Relaxed structures from a DFT study of interstitial Zn at the Lomer edge dislocation in Si (Fd-3m)

They can include metastable forms and reference structures, such as a clean host or a free molecule. Learned potentials proposed many of the starting structures, and made any amorphous part.

The defect in the dipole's cell (Si560Zn, charge +1, net moment 0.6 μB), relaxed in r2SCAN:
561
Lattice="19.118 -19.3038 -1.9265 19.1181 19.3038 1.9234 0 0 15.3992" pbc="T T T"
Si 19.198 -17.251 -0.001
Si 21.214 -15.867 -0.001
Si 17.39 -15.842 -0.001
Si 15.896 -11.679 -0.002
Si 19.629 -11.74 -0.002
Si 23.468 -11.735 -0.002
Si 12.125 -11.559 -0.001
Si 25.448 -10.372 -0.002
Si 10.195 -10.291 0
Si 14.051 -10.294 -0.001
Si 17.785 -10.317 -0.002
Si 21.552 -10.345 -0.002
Si 8.268 -6.47 0.001
Si 12.111 -6.469 0
Si 15.824 -6.306 -0.001
Si 19.532 -6.19 -0.002
Si 23.399 -6.165 -0.001
Si 27.344 -6.052 -0.008
Si 31.284 -6.054 -0.008
Si 10.191 -5.235 0.001
Si 6.486 -5.019 0.001
Si 13.897 -5.019 0
Si 17.58 -4.811 -0.001
Si 21.398 -4.803 -0.001
Si 25.293 -4.741 -0.003
Si 33.335 -4.744 -0.003
Si 29.315 -4.619 -0.021
Si 8.998 -1.241 0
Si 11.38 -1.241 0.001
Si 5.408 -0.763 0.001
Si 14.972 -0.762 0
Si 1.538 -0.709 0.001
Si 18.848 -0.708 0
Si 22.726 -0.666 -0.002
Si 35.903 -0.668 -0.004
Si 26.666 -0.539 -0.011
Si 31.966 -0.54 -0.013
Si 18.847 -18.592 1.925
Si 17.581 -14.487 1.924
Si 21.395 -14.497 1.924
Si 19.532 -13.107 1.923
Si 23.395 -13.136 1.923
Si 15.828 -12.994 1.922
Si 10.191 -9.01 1.925
Si 14.049 -9.009 1.923
Si 17.784 -8.98 1.923
Si 21.552 -8.954 1.923
Si 25.448 -8.939 1.923
Si 29.313 -8.932 1.923
Si 8.259 -7.744 1.926
Si 12.126 -7.744 1.925
Si 15.895 -7.62 1.924
Si 19.63 -7.558 1.923
Si 23.471 -7.569 1.923
Si 27.374 -7.491 1.923
Si 10.188 -3.99 1.925
Si 6.579 -3.718 1.926
Si 13.799 -3.718 1.924
Si 17.384 -3.455 1.923
Si 21.216 -3.432 1.923
Si 25.165 -3.343 1.923
Si 33.466 -3.346 1.923
Si 29.316 -3.208 1.923
Si 8.501 -2.474 1.925
Si 11.877 -2.474 1.926
Si 4.982 -2.095 1.926
Si 15.399 -2.094 1.925
Si 19.199 -2.05 1.925
Si 23.06 -2.015 1.924
Si 35.568 -2.017 1.923
Si 27.089 -1.899 1.923
Si 31.542 -1.899 1.923
Zn 29.318 -0.313 1.925
Si 7.937 1.897 1.925
Si 12.445 1.896 1.926
Si 3.937 2.022 1.926
Si 16.448 2.02 1.926
Si 20.31 2.052 1.925
Si 24.108 2.096 1.925
Si 34.522 2.098 1.922
Si 27.63 2.466 1.925
Si 31.002 2.466 1.923
Si 10.19 3.111 1.925
Si 6.042 3.344 1.925
Si 14.342 3.342 1.926
Si 18.293 3.434 1.927
Si 22.123 3.459 1.926
Si 25.71 3.719 1.925
Si 32.923 3.719 1.922
Si 29.316 3.985 1.923
Si 8.257 7.481 1.925
Si 12.13 7.48 1.925
Si 16.037 7.566 1.926
Si 19.876 7.561 1.926
Si 23.609 7.623 1.925
Si 27.38 7.744 1.924
Si 10.194 8.923 1.925
Si 14.057 8.929 1.925
Si 17.953 8.955 1.926
Si 21.72 8.985 1.926
Si 25.457 9.009 1.925
Si 23.676 12.996 1.925
Si 16.109 13.135 1.926
Si 19.972 13.11 1.926
Si 18.108 14.498 1.925
Si 21.923 14.49 1.925
Si 19.2 -17.25 3.85
Si 21.215 -15.866 3.849
Si 17.392 -15.841 3.85
Si 15.896 -11.68 3.847
Si 19.629 -11.739 3.848
Si 23.468 -11.734 3.848
Si 12.126 -11.557 3.848
Si 25.448 -10.372 3.849
Si 10.195 -10.29 3.85
Si 14.052 -10.293 3.848
Si 17.785 -10.317 3.847
Si 21.552 -10.345 3.848
Si 12.111 -6.469 3.849
Si 15.823 -6.306 3.848
Si 19.532 -6.19 3.847
Si 23.399 -6.166 3.847
Si 13.897 -5.018 3.85
Si 17.58 -4.811 3.848
Si 21.399 -4.802 3.848
Si 25.292 -4.741 3.849
Si 33.335 -4.743 3.85
Si 14.972 -0.762 3.85
Si 18.847 -0.708 3.85
Si 35.903 -0.667 3.849
Si 6.169 4.741 3.85
Si 25.61 5.021 3.85
Si 33.018 5.022 3.847
Si 23.683 6.309 3.85
Si 27.397 6.47 3.85
Si 31.234 6.47 3.848
Si 25.452 10.295 3.849
Si 23.609 11.683 3.85
Si 12.133 11.811 3.849
Si 18.289 15.87 3.85
Si 20.305 17.253 3.849
Si 8.268 -6.469 3.85
Si 27.343 -6.052 3.853
Si 31.284 -6.054 3.854
Si 10.19 -5.235 3.85
Si 6.485 -5.019 3.851
Si 29.314 -4.619 3.866
Si 8.998 -1.241 3.85
Si 11.38 -1.242 3.851
Si 5.408 -0.763 3.851
Si 1.538 -0.709 3.851
Si 22.725 -0.666 3.85
Si 26.665 -0.54 3.858
Si 31.966 -0.54 3.858
Si 7.541 0.548 3.851
Si 12.839 0.547 3.851
Si 3.6 0.67 3.851
Si 16.784 0.669 3.851
Si 20.663 0.711 3.851
Si 24.534 0.769 3.855
Si 34.099 0.77 3.852
Si 28.124 1.261 3.877
Si 30.51 1.262 3.878
Si 10.192 4.572 3.85
Si 14.217 4.739 3.851
Si 18.11 4.804 3.851
Si 21.926 4.814 3.851
Si 29.314 5.229 3.851
Si 8.23 6.035 3.85
Si 12.154 6.034 3.85
Si 16.109 6.164 3.851
Si 19.975 6.194 3.852
Si 17.953 10.346 3.851
Si 21.719 10.321 3.85
Si 14.059 10.363 3.85
Si 16.035 11.732 3.85
Si 19.875 11.742 3.851
Si 22.115 15.846 3.85
Si 18.847 -18.593 5.774
Si 17.583 -14.485 5.775
Si 21.396 -14.496 5.774
Si 19.534 -13.106 5.774
Si 23.395 -13.136 5.774
Si 15.835 -12.986 5.777
Si 10.191 -9.009 5.774
Si 14.049 -9.008 5.773
Si 17.786 -8.979 5.771
Si 21.553 -8.954 5.773
Si 25.447 -8.94 5.776
Si 29.312 -8.932 5.774
Si 8.259 -7.744 5.776
Si 12.126 -7.744 5.775
Si 15.895 -7.619 5.773
Si 19.631 -7.557 5.772
Si 23.471 -7.569 5.773
Si 27.372 -7.492 5.778
Si 10.189 -3.99 5.775
Si 6.579 -3.718 5.776
Si 13.799 -3.718 5.774
Si 17.384 -3.455 5.773
Si 21.216 -3.433 5.773
Si 25.165 -3.341 5.772
Si 33.463 -3.343 5.773
Si 29.315 -3.121 5.768
Si 8.501 -2.474 5.775
Si 11.878 -2.474 5.776
Si 4.982 -2.095 5.776
Si 15.399 -2.094 5.775
Si 19.2 -2.05 5.775
Si 23.061 -2.02 5.774
Si 35.567 -2.021 5.773
Si 27.061 -1.895 5.775
Si 31.568 -1.897 5.775
Si 7.937 1.896 5.775
Si 12.445 1.896 5.776
Si 3.937 2.022 5.776
Si 16.447 2.021 5.776
Si 20.308 2.052 5.775
Si 24.105 2.101 5.777
Si 34.525 2.103 5.775
Si 27.61 2.489 5.807
Si 31.022 2.49 5.807
Si 10.19 3.111 5.775
Si 6.042 3.344 5.775
Si 14.341 3.342 5.776
Si 18.292 3.435 5.777
Si 22.12 3.461 5.778
Si 25.694 3.736 5.784
Si 32.938 3.736 5.781
Si 29.316 3.987 5.779
Si 8.257 7.481 5.775
Si 12.13 7.48 5.775
Si 16.037 7.566 5.776
Si 19.876 7.562 5.776
Si 23.609 7.623 5.774
Si 27.379 7.747 5.772
Si 10.193 8.923 5.775
Si 14.057 8.93 5.776
Si 17.953 8.955 5.776
Si 21.721 8.985 5.775
Si 25.456 9.011 5.774
Si 23.676 12.996 5.775
Si 16.109 13.135 5.774
Si 19.971 13.111 5.775
Si 18.107 14.499 5.774
Si 21.923 14.49 5.775
Si 19.199 -17.251 7.699
Si 21.214 -15.867 7.698
Si 17.391 -15.843 7.698
Si 15.903 -11.671 7.698
Si 19.631 -11.738 7.698
Si 23.469 -11.735 7.699
Si 12.126 -11.553 7.699
Si 25.448 -10.372 7.7
Si 10.195 -10.287 7.7
Si 14.053 -10.291 7.699
Si 17.79 -10.311 7.698
Si 21.553 -10.344 7.698
Si 8.268 -6.469 7.701
Si 12.111 -6.47 7.699
Si 15.823 -6.306 7.698
Si 19.531 -6.191 7.698
Si 23.399 -6.166 7.698
Si 27.352 -6.038 7.698
Si 31.275 -6.039 7.698
Si 10.191 -5.235 7.7
Si 6.485 -5.02 7.701
Si 13.896 -5.019 7.7
Si 17.58 -4.811 7.698
Si 21.398 -4.804 7.698
Si 25.292 -4.74 7.697
Si 33.335 -4.742 7.698
Si 29.314 -4.576 7.698
Si 8.998 -1.241 7.7
Si 11.38 -1.242 7.701
Si 5.408 -0.763 7.701
Si 14.972 -0.762 7.699
Si 1.538 -0.709 7.701
Si 18.847 -0.708 7.699
Si 22.725 -0.667 7.698
Si 35.902 -0.667 7.697
Si 26.669 -0.546 7.699
Si 31.962 -0.546 7.699
Si 7.541 0.548 7.7
Si 12.839 0.547 7.7
Si 3.6 0.669 7.701
Si 16.784 0.668 7.701
Si 20.663 0.71 7.7
Si 24.537 0.766 7.699
Si 34.095 0.766 7.697
Si 28.127 1.243 7.709
Si 30.506 1.242 7.709
Si 10.192 4.572 7.7
Si 6.169 4.741 7.7
Si 14.216 4.739 7.701
Si 18.109 4.805 7.702
Si 21.923 4.817 7.702
Si 25.6 5.033 7.706
Si 33.027 5.034 7.704
Si 29.313 5.242 7.696
Si 8.23 6.035 7.7
Si 12.154 6.034 7.701
Si 16.108 6.165 7.702
Si 19.973 6.195 7.702
Si 23.674 6.317 7.704
Si 27.393 6.476 7.699
Si 31.237 6.475 7.698
Si 17.953 10.347 7.701
Si 21.718 10.323 7.699
Si 25.452 10.296 7.698
Si 14.06 10.362 7.703
Si 16.035 11.733 7.7
Si 19.874 11.744 7.699
Si 23.609 11.683 7.7
Si 12.135 11.81 7.705
Si 22.114 15.846 7.7
Si 18.289 15.868 7.7
Si 20.305 17.252 7.699
Si 18.847 -18.593 9.624
Si 17.583 -14.485 9.622
Si 21.395 -14.497 9.623
Si 19.533 -13.106 9.622
Si 23.395 -13.137 9.623
Si 15.836 -12.986 9.619
Si 10.191 -9.009 9.626
Si 14.049 -9.008 9.624
Si 17.785 -8.979 9.624
Si 21.553 -8.953 9.623
Si 25.449 -8.935 9.623
Si 29.312 -8.929 9.623
Si 8.259 -7.744 9.627
Si 12.126 -7.744 9.625
Si 15.895 -7.619 9.624
Si 19.631 -7.557 9.624
Si 23.471 -7.568 9.623
Si 27.376 -7.485 9.623
Si 10.189 -3.99 9.625
Si 6.579 -3.719 9.626
Si 13.799 -3.718 9.624
Si 17.384 -3.455 9.623
Si 21.216 -3.433 9.623
Si 25.166 -3.343 9.623
Si 33.462 -3.345 9.623
Si 29.316 -3.114 9.623
Si 8.501 -2.474 9.625
Si 11.877 -2.474 9.626
Si 4.982 -2.095 9.626
Si 15.399 -2.094 9.624
Si 19.2 -2.05 9.625
Si 23.062 -2.019 9.624
Si 35.566 -2.02 9.623
Si 27.062 -1.897 9.623
Si 31.568 -1.897 9.623
Si 7.937 1.896 9.625
Si 12.445 1.896 9.625
Si 3.937 2.022 9.625
Si 16.448 2.02 9.625
Si 20.309 2.052 9.624
Si 24.107 2.097 9.624
Si 34.523 2.098 9.622
Si 27.628 2.481 9.623
Si 31.003 2.481 9.623
Si 10.19 3.111 9.625
Si 6.042 3.344 9.625
Si 14.342 3.341 9.626
Si 18.292 3.434 9.626
Si 22.122 3.459 9.626
Si 25.705 3.724 9.624
Si 32.928 3.723 9.622
Si 29.316 3.998 9.622
Si 8.257 7.481 9.625
Si 12.13 7.48 9.626
Si 16.036 7.566 9.627
Si 19.874 7.564 9.626
Si 23.602 7.632 9.625
Si 27.378 7.751 9.623
Si 10.193 8.924 9.626
Si 14.057 8.929 9.627
Si 17.951 8.957 9.626
Si 21.715 8.991 9.626
Si 25.454 9.013 9.624
Si 23.676 12.996 9.625
Si 16.109 13.135 9.625
Si 19.972 13.11 9.625
Si 18.108 14.498 9.625
Si 21.923 14.49 9.625
Si 19.199 -17.25 11.548
Si 21.215 -15.867 11.548
Si 17.392 -15.841 11.546
Si 15.896 -11.679 11.549
Si 19.629 -11.739 11.548
Si 23.468 -11.735 11.547
Si 12.126 -11.557 11.55
Si 25.447 -10.373 11.546
Si 14.052 -10.293 11.55
Si 17.785 -10.317 11.549
Si 21.552 -10.345 11.547
Si 12.111 -6.469 11.55
Si 15.824 -6.306 11.549
Si 19.532 -6.19 11.548
Si 23.399 -6.166 11.548
Si 27.352 -6.038 11.548
Si 31.276 -6.04 11.549
Si 13.897 -5.018 11.55
Si 17.58 -4.811 11.549
Si 21.399 -4.803 11.548
Si 25.292 -4.74 11.548
Si 33.335 -4.742 11.549
Si 29.314 -4.577 11.548
Si 8.999 -1.241 11.55
Si 14.972 -0.763 11.549
Si 18.847 -0.708 11.549
Si 22.726 -0.667 11.549
Si 35.902 -0.668 11.547
Si 26.669 -0.545 11.546
Si 31.962 -0.546 11.546
Si 20.663 0.71 11.55
Si 24.538 0.766 11.549
Si 34.095 0.766 11.547
Si 28.126 1.244 11.537
Si 30.505 1.242 11.537
Si 10.192 4.571 11.55
Si 6.169 4.74 11.55
Si 21.923 4.816 11.549
Si 25.601 5.033 11.542
Si 33.027 5.034 11.54
Si 29.314 5.242 11.548
Si 8.23 6.034 11.55
Si 23.675 6.317 11.546
Si 27.393 6.476 11.547
Si 31.237 6.475 11.547
Si 22.114 15.845 11.55
Si 18.288 15.868 11.55
Si 20.304 17.252 11.549
Si 10.195 -10.29 11.55
Si 8.268 -6.469 11.551
Si 10.191 -5.235 11.551
Si 6.485 -5.019 11.551
Si 11.38 -1.242 11.55
Si 5.408 -0.763 11.551
Si 1.538 -0.709 11.55
Si 7.542 0.547 11.55
Si 12.839 0.547 11.55
Si 3.6 0.669 11.551
Si 16.784 0.668 11.55
Si 14.216 4.738 11.551
Si 18.11 4.804 11.551
Si 12.154 6.033 11.55
Si 16.11 6.163 11.551
Si 19.974 6.195 11.55
Si 17.952 10.347 11.551
Si 21.718 10.323 11.552
Si 25.452 10.296 11.55
Si 14.057 10.366 11.55
Si 16.035 11.733 11.55
Si 19.874 11.744 11.552
Si 23.609 11.683 11.551
Si 12.131 11.818 11.55
Si 27.61 2.487 13.441
Si 31.023 2.491 13.437
Si 18.847 -18.592 13.473
Si 17.581 -14.487 13.472
Si 21.395 -14.497 13.473
Si 19.532 -13.107 13.473
Si 23.395 -13.136 13.472
Si 15.828 -12.993 13.474
Si 10.191 -9.01 13.475
Si 14.049 -9.008 13.474
Si 17.785 -8.98 13.473
Si 21.552 -8.954 13.472
Si 25.447 -8.94 13.47
Si 29.313 -8.932 13.472
Si 8.26 -7.745 13.476
Si 12.126 -7.744 13.475
Si 15.895 -7.619 13.474
Si 19.63 -7.558 13.473
Si 23.471 -7.569 13.473
Si 27.372 -7.493 13.468
Si 10.189 -3.99 13.475
Si 6.579 -3.718 13.476
Si 13.799 -3.718 13.474
Si 17.384 -3.455 13.473
Si 21.216 -3.433 13.473
Si 25.166 -3.341 13.473
Si 33.463 -3.344 13.474
Si 29.316 -3.12 13.477
Si 8.501 -2.474 13.475
Si 11.878 -2.474 13.476
Si 4.982 -2.095 13.476
Si 15.399 -2.093 13.475
Si 19.2 -2.05 13.474
Si 23.061 -2.019 13.473
Si 35.566 -2.021 13.472
Si 27.063 -1.895 13.47
Si 31.569 -1.897 13.469
Si 7.937 1.896 13.475
Si 12.445 1.896 13.475
Si 3.937 2.022 13.475
Si 16.448 2.02 13.475
Si 20.308 2.052 13.474
Si 24.105 2.101 13.471
Si 34.525 2.102 13.468
Si 10.191 3.111 13.475
Si 6.042 3.344 13.474
Si 14.342 3.341 13.476
Si 18.293 3.434 13.476
Si 22.12 3.461 13.474
Si 25.695 3.735 13.465
Si 32.939 3.736 13.462
Si 29.315 3.986 13.466
Si 8.257 7.481 13.474
Si 12.13 7.48 13.474
Si 16.037 7.566 13.475
Si 19.876 7.561 13.476
Si 23.609 7.623 13.475
Si 27.379 7.747 13.475
Si 10.194 8.923 13.474
Si 14.058 8.929 13.473
Si 17.953 8.955 13.476
Si 21.721 8.985 13.476
Si 25.456 9.01 13.475
Si 23.676 12.996 13.475
Si 16.109 13.135 13.475
Si 19.972 13.111 13.476
Si 18.108 14.498 13.475
Si 21.923 14.49 13.475
Si 7.541 0.548 15.4
Si 12.839 0.547 15.4
Si 3.6 0.67 15.4
Si 16.785 0.669 15.4
Si 20.664 0.711 15.399
Si 24.534 0.771 15.395
Si 34.1 0.77 15.393
Si 28.127 1.261 15.372
Si 30.512 1.263 15.366
Si 10.192 4.572 15.4
Si 6.169 4.741 15.399
Si 14.217 4.739 15.4
Si 18.11 4.804 15.401
Si 21.926 4.814 15.4
Si 25.61 5.022 15.399
Si 33.018 5.023 15.396
Si 29.315 5.228 15.394
Si 8.23 6.035 15.399
Si 12.154 6.033 15.4
Si 16.109 6.165 15.4
Si 19.975 6.194 15.401
Si 23.682 6.309 15.401
Si 27.397 6.469 15.399
Si 31.233 6.469 15.397
Si 17.954 10.346 15.4
Si 21.72 10.321 15.401
Si 25.453 10.295 15.4
Si 14.06 10.361 15.397
Si 16.035 11.732 15.4
Si 19.875 11.742 15.4
Si 23.609 11.683 15.4
Si 12.136 11.809 15.395
Si 22.114 15.846 15.4
Si 18.289 15.868 15.4
Si 20.305 17.252 15.399
